Relaxed surfaces of RuIrTi2 (P4/mmm)

Miller indices refer to the conventional cell with roughly a = 4.4 Å, c = 3.1 Å. A slab's termination, or an adsorbate's site, needn't be the most stable one. Unless it was free, the lattice is the bulk crystal's, which may come from another functional.

A (111) slab (4 Ir, 4 Ru and 8 Ti atoms), relaxed in RPBE:
16
Lattice="5.4025 0 0 1.9308 5.0456 0 0 0 21.3666" pbc="T T F"
Ti 4.288 1.111 7.302
Ti 2.57 3.607 7.302
Ir 1.608 1.106 7.511
Ru 5.236 3.602 7.552
Ti 6.123 2.358 9.544
Ti 4.391 4.876 9.544
Ru 3.422 2.354 9.568
Ir 7.092 4.879 9.557
Ru 1.591 1.095 11.799
Ti 4.291 1.091 11.822
Ti 2.553 3.618 11.822
Ir 5.254 3.615 11.809
Ru 7.11 4.892 13.815
Ir 3.405 2.342 13.855
Ti 6.127 2.338 14.064
Ti 4.373 4.887 14.064

A (111) slab with CO added as an adsorbate (1 C, 4 Ir, 1 O, 4 Ru and 8 Ti atoms), relaxed in RPBE with the first 8 atoms held:
18
Lattice="5.4025 0 0 1.9308 5.0456 0 0 0 21.3666" pbc="T T F"
Ti 4.288 1.111 6.052
Ti 2.57 3.607 6.052
Ir 1.608 1.106 6.261
Ru 5.236 3.602 6.302
Ru 3.422 2.354 8.318
Ti 6.123 2.358 8.294
Ti 4.391 4.876 8.294
Ir 7.092 4.879 8.307
Ti 4.278 1.122 10.532
Ti 2.577 3.594 10.531
Ru 1.541 1.061 10.586
Ir 5.309 3.653 10.589
Ir 3.415 2.351 12.582
Ti 6.133 2.341 12.82
Ti 4.377 4.887 12.819
Ru 7.092 4.88 12.752
C 7.03 4.847 14.642
O 7.007 4.837 15.813
